Relaxed structures: Pm-3m SrHg(100) on P212121 BaGeO3(001)

8 cells of SrHg(100) on 5 of BaGeO3(001), with [011] along [010]; the film is strained by +2.8% and +2.1% in the plane and −1.9% along its normal. The learned potential PET-MAD placed the film on the substrate, for up to three pairs of terminations. DFT then relaxed up to 6 Å on each side of the interface, with the rest of the substrate held and the rest of the film rigid, and the same atoms of each slab alone.

The interface (30 Ba, 30 Ge, 24 Hg, 90 O and 24 Sr atoms), relaxed in r2SCAN+rVV10:
198
Lattice="0 5.7 0 -22.9686 0 0 0 0 43.2" pbc="T T F"
O -21.89 5.239 7.112
O -17.296 5.239 7.112
O -12.703 5.239 7.112
O -8.109 5.239 7.112
O -3.515 5.239 7.112
Ba -19.666 1.008 7.516
Ba -15.072 1.008 7.516
Ba -10.478 1.008 7.516
Ba -5.884 1.008 7.516
Ba -1.291 1.008 7.516
O -21.894 2.298 8.044
O -17.3 2.298 8.044
O -12.706 2.298 8.044
O -8.113 2.298 8.044
O -3.519 2.298 8.044
Ge -22.184 3.985 8.227
Ge -17.59 3.985 8.227
Ge -12.997 3.985 8.227
Ge -8.403 3.985 8.227
Ge -3.809 3.985 8.227
O -19.388 4.011 8.566
O -14.794 4.011 8.566
O -10.2 4.011 8.566
O -5.606 4.011 8.566
O -1.013 4.011 8.566
O -21.687 4.425 9.927
O -17.093 4.425 9.927
O -12.5 4.425 9.927
O -7.906 4.425 9.927
O -3.312 4.425 9.927
Ge -19.91 4.561 10.195
Ge -15.316 4.561 10.195
Ge -10.722 4.561 10.195
Ge -6.128 4.561 10.195
Ge -1.535 4.561 10.195
O -19.615 0.567 10.28
O -15.021 0.567 10.28
O -10.428 0.567 10.28
O -5.834 0.567 10.28
O -1.24 0.567 10.28
Ba -21.971 1.796 11
Ba -17.378 1.796 11
Ba -12.784 1.796 11
Ba -8.19 1.796 11
Ba -3.597 1.796 11
O -19.564 3.496 11.5
O -14.97 3.496 11.5
O -10.376 3.496 11.5
O -5.782 3.496 11.5
O -1.189 3.496 11.5
O -21.799 0.644 13.374
O -17.205 0.644 13.374
O -12.611 0.644 13.374
O -8.018 0.644 13.374
O -3.424 0.644 13.374
Ba -19.415 4.665 13.85
Ba -14.821 4.665 13.85
Ba -10.227 4.665 13.85
Ba -5.633 4.665 13.85
Ba -1.04 4.665 13.85
O -21.773 3.449 14.505
O -17.179 3.449 14.505
O -12.585 3.449 14.505
O -7.992 3.449 14.505
O -3.398 3.449 14.505
Ge -21.481 1.754 14.653
Ge -16.887 1.754 14.653
Ge -12.293 1.754 14.653
Ge -7.7 1.754 14.653
Ge -3.106 1.754 14.653
O -19.697 1.648 14.971
O -15.103 1.648 14.971
O -10.509 1.648 14.971
O -5.915 1.648 14.971
O -1.322 1.648 14.971
O -21.993 1.202 16.295
O -17.4 1.202 16.295
O -12.806 1.202 16.295
O -8.212 1.202 16.295
O -3.618 1.202 16.295
Ge -19.184 1.097 16.613
Ge -14.59 1.097 16.613
Ge -9.997 1.097 16.613
Ge -5.403 1.097 16.613
Ge -0.809 1.097 16.613
O -19.476 5.101 16.762
O -14.882 5.101 16.762
O -10.289 5.101 16.762
O -5.695 5.101 16.762
O -1.101 5.101 16.762
Ba -21.712 3.885 17.416
Ba -17.118 3.885 17.416
Ba -12.524 3.885 17.416
Ba -7.93 3.885 17.416
Ba -3.337 3.885 17.416
O -19.502 2.206 17.893
O -14.908 2.206 17.893
O -10.315 2.206 17.893
O -5.721 2.206 17.893
O -1.127 2.206 17.893
O -8.232 5.012 19.809
O -3.502 5.021 19.755
O -21.727 4.961 19.858
O -17.19 4.959 20.027
O -12.716 5.011 19.97
Ba -19.588 0.903 20.137
Ba -5.894 0.937 20.144
Ba -1.248 0.927 20.162
Ba -15.08 0.973 20.217
Ba -10.536 0.956 20.164
O -3.486 2.149 20.715
O -8.236 2.197 20.921
Ge -3.826 3.821 20.941
O -21.661 2.191 21.069
O -12.789 2.252 21.118
Ge -8.492 3.905 21.107
O -17.38 2.227 21.197
Ge -22.057 3.877 21.16
O -5.604 3.834 21.287
O -0.891 3.856 21.349
Ge -12.985 3.97 21.338
Ge -17.533 3.953 21.409
O -10.205 4.107 21.647
O -14.708 4.297 21.803
O -19.24 4.431 21.828
O -3.299 4.28 22.603
O -7.834 4.407 22.711
O -5.717 0.469 22.85
O -21.662 4.474 22.843
O -1.305 0.477 22.863
Ge -6.03 4.466 22.933
Ge -1.528 4.461 22.936
O -12.377 4.44 23.001
O -16.988 4.312 23.126
Ge -10.588 4.34 23.421
Ge -19.965 4.336 23.491
Ba -7.961 1.596 23.579
Ba -3.571 1.699 23.607
Ge -15.214 4.284 23.561
Ba -12.672 1.433 23.723
Ba -22.147 1.575 23.678
Ba -17.458 1.373 23.771
O -10.221 0.214 24.036
O -5.781 3.338 24.21
O -1.175 3.364 24.215
O -14.966 0.114 24.313
O -19.653 2.853 24.33
O -14.882 2.813 24.388
O -19.667 0.008 24.514
O -10.468 2.979 24.486
Sr -9.732 1.273 26.543
Sr -18.268 4.137 26.497
Sr -15.1 1.332 26.564
Sr -6.323 3.988 26.554
Sr -0.898 4.002 26.583
Sr -20.566 1.203 26.714
Sr -12.266 4.073 26.678
Sr -3.643 1.1 27.294
Hg -6.785 1.167 28.298
Hg -12.379 1.228 28.386
Hg -0.553 1.184 28.395
Hg -17.843 1.274 28.355
Hg -20.939 4.067 28.496
Hg -9.4 4.108 28.465
Hg -15.198 4.151 28.497
Hg -3.655 3.977 28.745
Sr -9.464 1.237 30.422
Sr -18.032 4.099 30.385
Sr -12.289 4.087 30.432
Sr -6.579 4.065 30.43
Sr -20.84 1.227 30.48
Sr -15.141 1.257 30.46
Sr -0.763 4.065 30.46
Sr -3.672 1.205 30.697
Hg -18.025 1.228 32.397
Hg -12.283 1.228 32.397
Hg -6.54 1.228 32.397
Hg -0.798 1.228 32.397
Hg -20.896 4.078 32.397
Hg -15.154 4.078 32.397
Hg -9.411 4.078 32.397
Hg -3.669 4.078 32.397
Sr -20.896 1.222 34.321
Sr -15.154 1.222 34.321
Sr -9.412 1.222 34.321
Sr -3.67 1.222 34.321
Sr -18.025 4.072 34.321
Sr -12.283 4.072 34.321
Sr -6.541 4.072 34.321
Sr -0.799 4.072 34.321
Hg -18.03 1.215 36.098
Hg -12.288 1.215 36.098
Hg -6.545 1.215 36.098
Hg -0.803 1.215 36.098
Hg -20.901 4.065 36.098
Hg -15.159 4.065 36.098
Hg -9.417 4.065 36.098
Hg -3.675 4.065 36.098

The strained slab of Pm-3m SrHg(100) alone (24 Hg and 24 Sr atoms), relaxed in r2SCAN+rVV10:
48
Lattice="0 5.7 0 -22.9686 0 0 0 0 23.04" pbc="T T F"
Sr -20.9 1.254 6.813
Sr -15.158 1.254 6.813
Sr -9.416 1.254 6.813
Sr -3.673 1.254 6.813
Sr -18.029 4.104 6.813
Sr -12.287 4.104 6.813
Sr -6.545 4.104 6.813
Sr -0.802 4.104 6.813
Hg -18.03 1.256 8.632
Hg -12.288 1.256 8.632
Hg -6.546 1.256 8.632
Hg -0.804 1.256 8.632
Hg -20.901 4.106 8.632
Hg -15.159 4.106 8.632
Hg -9.417 4.106 8.632
Hg -3.675 4.106 8.632
Sr -20.9 1.254 10.608
Sr -15.158 1.254 10.608
Sr -9.415 1.254 10.608
Sr -3.673 1.254 10.608
Sr -18.029 4.104 10.608
Sr -12.286 4.104 10.608
Sr -6.544 4.104 10.608
Sr -0.802 4.104 10.608
Hg -18.032 1.257 12.526
Hg -12.289 1.257 12.526
Hg -6.547 1.257 12.526
Hg -0.805 1.257 12.526
Hg -20.902 4.107 12.526
Hg -15.16 4.107 12.526
Hg -9.418 4.107 12.526
Hg -3.676 4.107 12.526
Sr -20.903 1.251 14.45
Sr -15.161 1.251 14.45
Sr -9.419 1.251 14.45
Sr -3.677 1.251 14.45
Sr -18.032 4.101 14.45
Sr -12.29 4.101 14.45
Sr -6.548 4.101 14.45
Sr -0.805 4.101 14.45
Hg -18.037 1.244 16.227
Hg -12.294 1.244 16.227
Hg -6.552 1.244 16.227
Hg -0.81 1.244 16.227
Hg -20.908 4.095 16.227
Hg -15.166 4.095 16.227
Hg -9.423 4.095 16.227
Hg -3.681 4.095 16.227

The interface (30 Ba, 30 Ge, 24 Hg, 90 O and 24 Sr atoms), relaxed in r2SCAN+rVV10:
198
Lattice="0 5.7 0 -22.9686 0 0 0 0 43.2" pbc="T T F"
O -21.89 5.239 7.141
O -17.296 5.239 7.141
O -12.703 5.239 7.141
O -8.109 5.239 7.141
O -3.515 5.239 7.141
Ba -19.666 1.008 7.545
Ba -15.072 1.008 7.545
Ba -10.478 1.008 7.545
Ba -5.884 1.008 7.545
Ba -1.291 1.008 7.545
O -21.894 2.298 8.073
O -17.3 2.298 8.073
O -12.706 2.298 8.073
O -8.113 2.298 8.073
O -3.519 2.298 8.073
Ge -22.184 3.985 8.256
Ge -17.59 3.985 8.256
Ge -12.997 3.985 8.256
Ge -8.403 3.985 8.256
Ge -3.809 3.985 8.256
O -19.388 4.011 8.595
O -14.794 4.011 8.595
O -10.2 4.011 8.595
O -5.606 4.011 8.595
O -1.013 4.011 8.595
O -21.687 4.425 9.956
O -17.093 4.425 9.956
O -12.5 4.425 9.956
O -7.906 4.425 9.956
O -3.312 4.425 9.956
Ge -19.91 4.561 10.224
Ge -15.316 4.561 10.224
Ge -10.722 4.561 10.224
Ge -6.128 4.561 10.224
Ge -1.535 4.561 10.224
O -19.615 0.567 10.309
O -15.021 0.567 10.309
O -10.428 0.567 10.309
O -5.834 0.567 10.309
O -1.24 0.567 10.309
Ba -21.971 1.796 11.029
Ba -17.378 1.796 11.029
Ba -12.784 1.796 11.029
Ba -8.19 1.796 11.029
Ba -3.597 1.796 11.029
O -19.564 3.496 11.529
O -14.97 3.496 11.529
O -10.376 3.496 11.529
O -5.782 3.496 11.529
O -1.189 3.496 11.529
O -21.799 0.644 13.403
O -17.205 0.644 13.403
O -12.611 0.644 13.403
O -8.018 0.644 13.403
O -3.424 0.644 13.403
Ba -19.415 4.665 13.879
Ba -14.821 4.665 13.879
Ba -10.227 4.665 13.879
Ba -5.633 4.665 13.879
Ba -1.04 4.665 13.879
O -21.773 3.449 14.533
O -17.179 3.449 14.533
O -12.585 3.449 14.533
O -7.992 3.449 14.533
O -3.398 3.449 14.533
Ge -21.481 1.754 14.682
Ge -16.887 1.754 14.682
Ge -12.293 1.754 14.682
Ge -7.7 1.754 14.682
Ge -3.106 1.754 14.682
O -19.697 1.648 15
O -15.103 1.648 15
O -10.509 1.648 15
O -5.915 1.648 15
O -1.322 1.648 15
O -21.993 1.202 16.324
O -17.4 1.202 16.324
O -12.806 1.202 16.324
O -8.212 1.202 16.324
O -3.618 1.202 16.324
Ge -19.184 1.097 16.642
Ge -14.59 1.097 16.642
Ge -9.997 1.097 16.642
Ge -5.403 1.097 16.642
Ge -0.809 1.097 16.642
O -19.476 5.101 16.791
O -14.882 5.101 16.791
O -10.289 5.101 16.791
O -5.695 5.101 16.791
O -1.101 5.101 16.791
Ba -21.712 3.885 17.445
Ba -17.118 3.885 17.445
Ba -12.524 3.885 17.445
Ba -7.93 3.885 17.445
Ba -3.337 3.885 17.445
O -19.502 2.206 17.922
O -14.908 2.206 17.922
O -10.315 2.206 17.922
O -5.721 2.206 17.922
O -1.127 2.206 17.922
O -21.852 5.032 19.801
O -12.771 5.007 19.838
O -8.113 5.051 19.779
O -3.507 5.056 19.775
O -17.216 5.007 19.863
Ba -19.669 1.006 20.281
Ba -15.07 1.009 20.322
Ba -10.485 1.016 20.273
Ba -5.895 1.025 20.26
Ba -1.297 1.021 20.265
O -21.904 2.233 20.939
O -8.134 2.245 20.922
O -3.536 2.254 20.922
O -17.305 2.225 21.018
O -12.714 2.233 21.029
Ge -8.433 3.939 21.05
Ge -3.841 3.947 21.045
Ge -22.209 3.926 21.069
Ge -17.569 3.927 21.155
Ge -13.034 3.928 21.152
O -10.213 4.043 21.349
O -1.024 4.046 21.338
O -5.622 4.053 21.33
O -19.354 4.046 21.418
O -14.793 3.994 21.562
O -21.706 4.445 22.717
O -7.913 4.483 22.686
O -3.325 4.494 22.682
O -17.069 4.446 22.822
O -12.469 4.513 22.757
Ge -10.669 4.569 23.022
Ge -6.123 4.574 22.991
Ge -1.538 4.573 22.996
O -19.673 0.565 23.12
O -10.374 0.565 23.105
O -5.83 0.563 23.116
O -1.238 0.561 23.111
Ge -19.927 4.559 23.062
O -15.021 0.608 23.223
Ge -15.294 4.601 23.192
Ba -12.669 1.736 23.8
Ba -22.005 1.79 23.804
Ba -17.523 1.762 23.784
Ba -8.154 1.798 23.79
Ba -3.594 1.8 23.757
O -10.367 3.367 24.205
O -5.805 3.357 24.158
O -1.226 3.358 24.167
O -19.599 3.402 24.278
O -14.909 3.565 24.523
Hg -15.405 0.843 26.27
Hg -11.492 4.25 26.371
Hg -18.096 4.323 26.411
Hg -0.793 4.05 26.511
Hg -6.149 3.863 26.559
Hg -20.409 0.759 26.792
Hg -3.332 0.648 26.947
Hg -9.315 0.735 26.904
Sr -14.746 3.721 26.936
Sr -6.281 0.846 28.41
Sr -12.196 0.91 28.437
Sr -0.464 0.886 28.444
Sr -20.71 3.674 28.374
Sr -17.64 0.985 28.525
Sr -9.049 3.625 28.455
Sr -3.404 3.587 28.513
Hg -20.592 0.833 30.328
Hg -9.204 0.801 30.325
Hg -12.005 3.733 30.34
Hg -14.877 0.806 30.39
Hg -3.389 0.788 30.36
Hg -0.536 3.697 30.444
Hg -17.816 3.771 30.388
Hg -6.263 3.686 30.472
Sr -17.762 0.836 32.28
Sr -12.02 0.836 32.28
Sr -6.278 0.836 32.28
Sr -0.536 0.836 32.28
Sr -20.633 3.686 32.28
Sr -14.891 3.686 32.28
Sr -9.149 3.686 32.28
Sr -3.407 3.686 32.28
Hg -20.637 0.836 34.266
Hg -14.895 0.836 34.266
Hg -9.153 0.836 34.266
Hg -3.41 0.836 34.266
Hg -17.766 3.686 34.266
Hg -12.024 3.686 34.266
Hg -6.282 3.686 34.266
Hg -0.539 3.686 34.266
Sr -17.765 0.833 36.081
Sr -12.023 0.833 36.081
Sr -6.28 0.833 36.081
Sr -0.538 0.833 36.081
Sr -20.636 3.683 36.081
Sr -14.894 3.683 36.081
Sr -9.152 3.683 36.081
Sr -3.409 3.683 36.081

The strained slab of Pm-3m SrHg(100) alone (24 Hg and 24 Sr atoms), relaxed in r2SCAN+rVV10:
48
Lattice="0 5.7 0 -22.9686 0 0 0 0 23.04" pbc="T T F"
Hg -20.642 0.86 6.809
Hg -14.9 0.86 6.809
Hg -9.158 0.86 6.809
Hg -3.416 0.86 6.809
Hg -17.771 3.71 6.809
Hg -12.029 3.71 6.809
Hg -6.287 3.71 6.809
Hg -0.544 3.71 6.809
Sr -17.766 0.866 8.588
Sr -12.024 0.866 8.588
Sr -6.282 0.866 8.588
Sr -0.539 0.866 8.588
Sr -20.637 3.716 8.588
Sr -14.895 3.716 8.588
Sr -9.153 3.716 8.588
Sr -3.41 3.716 8.588
Hg -20.639 0.87 10.515
Hg -14.896 0.87 10.515
Hg -9.154 0.87 10.515
Hg -3.412 0.87 10.515
Hg -17.767 3.72 10.515
Hg -12.025 3.72 10.515
Hg -6.283 3.72 10.515
Hg -0.541 3.72 10.515
Sr -17.764 0.869 12.43
Sr -12.022 0.869 12.43
Sr -6.28 0.869 12.43
Sr -0.538 0.869 12.43
Sr -20.635 3.719 12.43
Sr -14.893 3.719 12.43
Sr -9.151 3.719 12.43
Sr -3.409 3.719 12.43
Hg -20.639 0.869 14.416
Hg -14.897 0.869 14.416
Hg -9.155 0.869 14.416
Hg -3.413 0.869 14.416
Hg -17.768 3.719 14.416
Hg -12.026 3.719 14.416
Hg -6.284 3.719 14.416
Hg -0.541 3.719 14.416
Sr -17.767 0.866 16.231
Sr -12.025 0.866 16.231
Sr -6.282 0.866 16.231
Sr -0.54 0.866 16.231
Sr -20.638 3.716 16.231
Sr -14.896 3.716 16.231
Sr -9.154 3.716 16.231
Sr -3.411 3.716 16.231
